Relaxed structures: P4/nmm SrHCl(001) on P21/m In6S7(101)

5 cells of SrHCl(001) on 1 of In6S7(101), with [100] along [010]; the film is strained by +3.2% and −4.9% in the plane and +1.1% along its normal. The learned potential PET-MAD placed the film on the substrate, for up to three pairs of terminations. DFT then relaxed up to 6 Å on each side of the interface, with the rest of the substrate held and the rest of the film rigid, and the same atoms of each slab alone.

The interface (30 Cl, 30 H, 48 In, 56 S and 30 Sr atoms), relaxed in r2SCAN+rVV10:
194
Lattice="3.8858 0 0 0 21.0825 0 0 0 64" pbc="T T F"
S 1.073 14.095 7.038
S 2.38 20.191 7.246
In 3.014 12.636 7.618
S 2.938 7.623 7.996
In 0.434 19.171 8.311
In 2.946 10.03 8.448
In 0.888 1.82 8.65
S 3.172 16.926 8.924
S 0.986 4.717 9.461
In 1.081 15.174 9.454
In 0.994 7.288 9.71
S 1.003 9.969 10.086
S 3.007 13.546 10.124
S 0.883 19.563 10.781
S 2.901 1.765 11.038
In 2.922 4.443 11.18
In 2.839 18.006 11.374
S 2.929 7.061 11.588
S 1.167 16.048 11.949
In 2.941 10.323 12.376
In 2.914 14.188 12.639
In 0.971 1.657 12.755
S 0.971 4.184 12.969
S 0.971 12.516 13.204
S 2.914 18.686 13.907
In 0.971 20.322 14.087
In 2.914 7.137 14.174
S 0.971 8.772 14.355
S 2.914 14.942 15.058
S 2.914 2.192 15.293
In 2.914 4.719 15.507
In 0.971 13.271 15.623
In 0.971 17.07 15.999
S 2.914 11.405 16.307
S 0.971 20.421 16.702
In 0.971 9.482 16.85
In 0.971 1.963 17.062
S 0.971 4.576 17.204
S 2.914 7.938 17.505
S 0.971 14.028 18.05
S 2.914 17.39 18.351
In 2.914 20.003 18.494
In 2.914 12.484 18.705
S 2.914 1.545 18.853
S 0.971 10.561 19.248
In 2.914 4.896 19.556
In 2.914 8.696 19.933
In 0.971 17.248 20.049
S 0.971 19.775 20.262
S 0.971 7.025 20.497
S 2.914 13.194 21.2
In 0.971 14.83 21.381
In 2.914 1.645 21.468
S 0.971 3.28 21.648
S 2.914 9.45 22.352
S 2.914 17.782 22.586
In 2.914 20.31 22.8
In 0.971 7.779 22.916
In 0.971 11.579 23.292
S 2.914 5.914 23.6
S 0.971 14.93 23.995
In 0.971 3.991 24.144
In 0.971 17.554 24.355
S 0.971 20.167 24.497
S 2.914 2.447 24.799
S 0.971 8.537 25.343
S 2.914 11.899 25.645
In 2.914 14.511 25.787
In 2.914 6.993 25.998
S 2.914 17.136 26.146
S 0.971 5.069 26.542
In 2.914 20.487 26.85
In 2.914 3.204 27.226
In 0.971 11.756 27.342
S 0.971 14.283 27.556
S 0.971 1.533 27.79
S 2.914 7.703 28.494
In 0.971 9.338 28.674
In 2.914 17.236 28.761
S 0.971 18.871 28.942
S 2.914 3.958 29.645
S 2.914 12.291 29.88
In 2.914 14.818 30.093
In 0.971 2.287 30.209
In 0.952 6.15 30.554
S 2.687 0.424 30.842
S 0.973 9.407 31.293
In 1.155 19.468 31.471
In 0.977 12.019 31.673
S 0.986 14.694 31.846
S 3.106 17.945 32.137
S 0.836 2.997 32.685
S 2.894 6.497 32.897
In 2.932 9.182 33.178
In 2.786 1.356 33.257
S 2.921 11.777 33.406
S 0.747 20.686 33.798
In 2.927 14.589 34.09
In 0.946 6.433 34.538
In 3.641 18.513 34.593
S 1.018 8.887 34.903
In 0.714 3.787 35.406
S 2.647 2.191 35.687
S 1.723 17.563 35.702
Cl 0.019 11.835 37.83
Cl 0.053 20.306 37.789
Cl 0.021 7.521 37.954
Cl 3.869 15.857 37.958
Cl 0.217 3.671 38.141
Sr 1.965 18.105 38.842
Sr 2.045 1.265 38.929
Sr 1.97 9.756 38.922
Sr 1.957 13.889 39.026
Sr 2.045 5.637 39.252
H 0.034 18.162 40.325
H 2 20.277 40.336
H 0.089 1.306 40.356
H 2.057 3.407 40.442
H 0.036 9.746 40.381
H 1.976 11.803 40.398
H 1.967 16.049 40.391
H 1.993 7.717 40.469
H 0.024 13.901 40.459
H 0.091 5.582 40.584
Sr 0.039 11.847 41.834
Sr 0.033 16.064 41.794
Sr 0.057 20.251 41.78
Sr 0.089 3.394 41.87
Sr 0.055 7.693 41.894
Cl 1.997 1.312 42.872
Cl 1.997 5.528 42.872
Cl 1.997 9.745 42.872
Cl 1.997 13.961 42.872
Cl 1.997 18.178 42.872
Cl 0.055 3.42 44.94
Cl 0.055 7.636 44.94
Cl 0.055 11.853 44.94
Cl 0.055 16.07 44.94
Cl 0.055 20.286 44.94
Sr 1.998 1.312 45.987
Sr 1.998 5.528 45.987
Sr 1.998 9.745 45.987
Sr 1.998 13.961 45.987
Sr 1.998 18.178 45.987
H 0.055 1.312 47.422
H 1.997 3.42 47.406
H 0.055 5.528 47.422
H 1.997 7.636 47.406
H 0.055 9.745 47.422
H 1.997 11.853 47.406
H 0.055 13.961 47.422
H 1.997 16.069 47.406
H 0.055 18.178 47.422
H 1.997 20.286 47.406
Sr 0.054 3.42 48.841
Sr 0.054 7.637 48.841
Sr 0.054 11.853 48.841
Sr 0.054 16.07 48.841
Sr 0.054 20.286 48.841
Cl 1.997 1.312 49.888
Cl 1.997 5.528 49.888
Cl 1.997 9.745 49.888
Cl 1.997 13.961 49.888
Cl 1.997 18.178 49.888
Cl 0.055 3.42 51.955
Cl 0.055 7.636 51.955
Cl 0.055 11.853 51.955
Cl 0.055 16.07 51.955
Cl 0.055 20.286 51.955
Sr 1.993 1.313 53.016
Sr 1.993 5.53 53.016
Sr 1.993 9.746 53.016
Sr 1.993 13.963 53.016
Sr 1.993 18.179 53.016
H 0.055 1.312 54.44
H 1.992 3.42 54.43
H 0.055 5.529 54.44
H 1.992 7.637 54.43
H 0.055 9.745 54.44
H 1.992 11.853 54.43
H 0.055 13.961 54.44
H 1.992 16.07 54.43
H 0.055 18.178 54.44
H 1.992 20.286 54.43
Sr 0.055 3.419 55.854
Sr 0.055 7.636 55.854
Sr 0.055 11.852 55.854
Sr 0.055 16.069 55.854
Sr 0.055 20.285 55.854
Cl 1.997 1.313 56.981
Cl 1.997 5.529 56.981
Cl 1.997 9.746 56.981
Cl 1.997 13.962 56.981
Cl 1.997 18.179 56.981

The slab of P21/m In6S7(101) alone (48 In and 56 S atoms), relaxed in r2SCAN+rVV10:
104
Lattice="3.8858 0 0 0 21.0825 0 0 0 43.2" pbc="T T F"
S 1.073 14.095 7.215
S 2.38 20.191 7.423
In 3.014 12.636 7.795
S 2.938 7.623 8.173
In 0.434 19.171 8.489
In 2.946 10.03 8.625
In 0.888 1.82 8.827
S 3.172 16.926 9.101
S 0.986 4.717 9.639
In 1.081 15.174 9.631
In 0.994 7.288 9.888
S 1.003 9.969 10.263
S 3.007 13.546 10.302
S 0.883 19.563 10.959
S 2.901 1.765 11.215
In 2.922 4.443 11.357
In 2.839 18.006 11.552
S 2.929 7.061 11.766
S 1.167 16.048 12.126
In 2.941 10.323 12.553
In 2.914 14.188 12.816
In 0.971 1.657 12.932
S 0.971 4.184 13.146
S 0.971 12.516 13.381
S 2.914 18.686 14.084
In 0.971 20.322 14.265
In 2.914 7.137 14.352
S 0.971 8.772 14.532
S 2.914 14.942 15.236
S 2.914 2.192 15.47
In 2.914 4.719 15.684
In 0.971 13.271 15.8
In 0.971 17.07 16.176
S 2.914 11.405 16.484
S 0.971 20.421 16.879
In 0.971 9.482 17.027
In 0.971 1.963 17.239
S 0.971 4.576 17.381
S 2.914 7.938 17.683
S 0.971 14.028 18.227
S 2.914 17.39 18.528
In 2.914 20.003 18.671
In 2.914 12.484 18.882
S 2.914 1.545 19.03
S 0.971 10.561 19.426
In 2.914 4.896 19.734
In 2.914 8.696 20.11
In 0.971 17.248 20.226
S 0.971 19.775 20.44
S 0.971 7.025 20.674
S 2.914 13.194 21.378
In 2.914 1.645 21.645
In 0.971 14.83 21.558
S 0.971 3.28 21.826
S 2.914 9.45 22.529
S 2.914 17.782 22.763
In 2.914 20.31 22.977
In 0.971 7.779 23.093
In 0.971 11.579 23.469
S 2.914 5.914 23.777
S 0.971 14.93 24.172
In 0.971 3.991 24.321
In 0.971 17.554 24.532
S 0.971 20.167 24.674
S 2.914 2.447 24.976
S 0.971 8.537 25.52
S 2.914 11.899 25.822
In 2.914 14.511 25.964
In 2.914 6.993 26.175
S 2.914 17.136 26.324
S 0.971 5.069 26.719
In 2.914 20.487 27.027
In 2.914 3.204 27.403
In 0.971 11.756 27.519
S 0.971 14.283 27.733
S 0.971 1.533 27.967
S 2.914 7.703 28.671
In 0.971 9.338 28.851
In 2.914 17.236 28.938
S 0.971 18.871 29.119
S 2.914 3.958 29.822
S 2.914 12.291 30.057
In 2.914 14.818 30.27
In 0.971 2.287 30.387
In 0.988 6.174 30.667
S 3.144 0.433 31.088
S 0.989 9.406 31.454
In 0.861 19.513 31.645
In 0.981 12.019 31.848
S 0.957 14.703 32.014
S 2.792 17.963 32.237
S 1.074 2.917 32.924
S 2.947 6.489 32.98
In 2.941 9.181 33.337
In 3.03 1.292 33.576
S 2.932 11.76 33.572
S 1.235 20.603 34.071
In 2.948 14.627 34.274
In 1.006 6.439 34.614
In 2.31 18.326 34.708
S 0.999 8.857 35.056
In 1.081 3.818 35.454
S 0.365 17.371 35.805
S 3.025 2.337 36.007

The strained slab of P4/nmm SrHCl(001) alone (30 Cl, 30 H and 30 Sr atoms), relaxed in r2SCAN+rVV10:
90
Lattice="3.8858 0 0 0 21.0825 0 0 0 33.6" pbc="T T F"
Cl 0.035 3.442 7.232
Cl 0.035 7.658 7.232
Cl 0.035 11.874 7.232
Cl 0.035 16.091 7.232
Cl 0.035 20.308 7.232
Sr 1.979 1.333 8.357
Sr 1.979 5.55 8.357
Sr 1.979 9.766 8.357
Sr 1.979 13.983 8.357
Sr 1.979 18.199 8.357
H 0.034 1.332 9.783
H 1.978 3.439 9.772
H 0.034 5.548 9.783
H 1.978 7.656 9.772
H 0.034 9.765 9.783
H 1.978 11.872 9.772
H 0.034 13.981 9.783
H 1.978 16.089 9.772
H 0.034 18.198 9.783
H 1.978 20.305 9.772
Sr 0.036 3.44 11.198
Sr 0.036 7.657 11.198
Sr 0.036 11.873 11.198
Sr 0.036 16.09 11.198
Sr 0.036 20.306 11.198
Cl 1.977 1.33 12.259
Cl 1.977 5.546 12.259
Cl 1.977 9.763 12.259
Cl 1.977 13.979 12.259
Cl 1.977 18.196 12.259
Cl 0.035 3.438 14.327
Cl 0.035 7.655 14.327
Cl 0.035 11.871 14.327
Cl 0.035 16.088 14.327
Cl 0.035 20.304 14.327
Sr 1.978 1.33 15.374
Sr 1.978 5.547 15.374
Sr 1.978 9.763 15.374
Sr 1.978 13.98 15.374
Sr 1.978 18.196 15.374
H 0.035 1.33 16.809
H 1.977 3.438 16.793
H 0.035 5.547 16.809
H 1.977 7.655 16.793
H 0.035 9.763 16.809
H 1.977 11.871 16.793
H 0.035 13.979 16.809
H 1.977 16.088 16.793
H 0.035 18.196 16.809
H 1.977 20.304 16.793
Sr 0.034 3.438 18.228
Sr 0.034 7.655 18.228
Sr 0.034 11.871 18.228
Sr 0.034 16.088 18.228
Sr 0.034 20.304 18.228
Cl 1.977 1.33 19.275
Cl 1.977 5.546 19.275
Cl 1.977 9.763 19.275
Cl 1.977 13.979 19.275
Cl 1.977 18.196 19.275
Cl 0.035 3.438 21.342
Cl 0.035 7.655 21.342
Cl 0.035 11.871 21.342
Cl 0.035 16.088 21.342
Cl 0.035 20.304 21.342
Sr 1.973 1.331 22.404
Sr 1.973 5.548 22.404
Sr 1.973 9.764 22.404
Sr 1.973 13.981 22.404
Sr 1.973 18.197 22.404
H 0.035 1.33 23.827
H 1.972 3.438 23.817
H 0.035 5.547 23.827
H 1.972 7.655 23.817
H 0.035 9.763 23.827
H 1.972 11.871 23.817
H 0.035 13.98 23.827
H 1.972 16.088 23.817
H 0.035 18.196 23.827
H 1.972 20.304 23.817
Sr 0.035 3.437 25.241
Sr 0.035 7.654 25.241
Sr 0.035 11.87 25.241
Sr 0.035 16.087 25.241
Sr 0.035 20.303 25.241
Cl 1.977 1.331 26.368
Cl 1.977 5.548 26.368
Cl 1.977 9.764 26.368
Cl 1.977 13.98 26.368
Cl 1.977 18.197 26.368
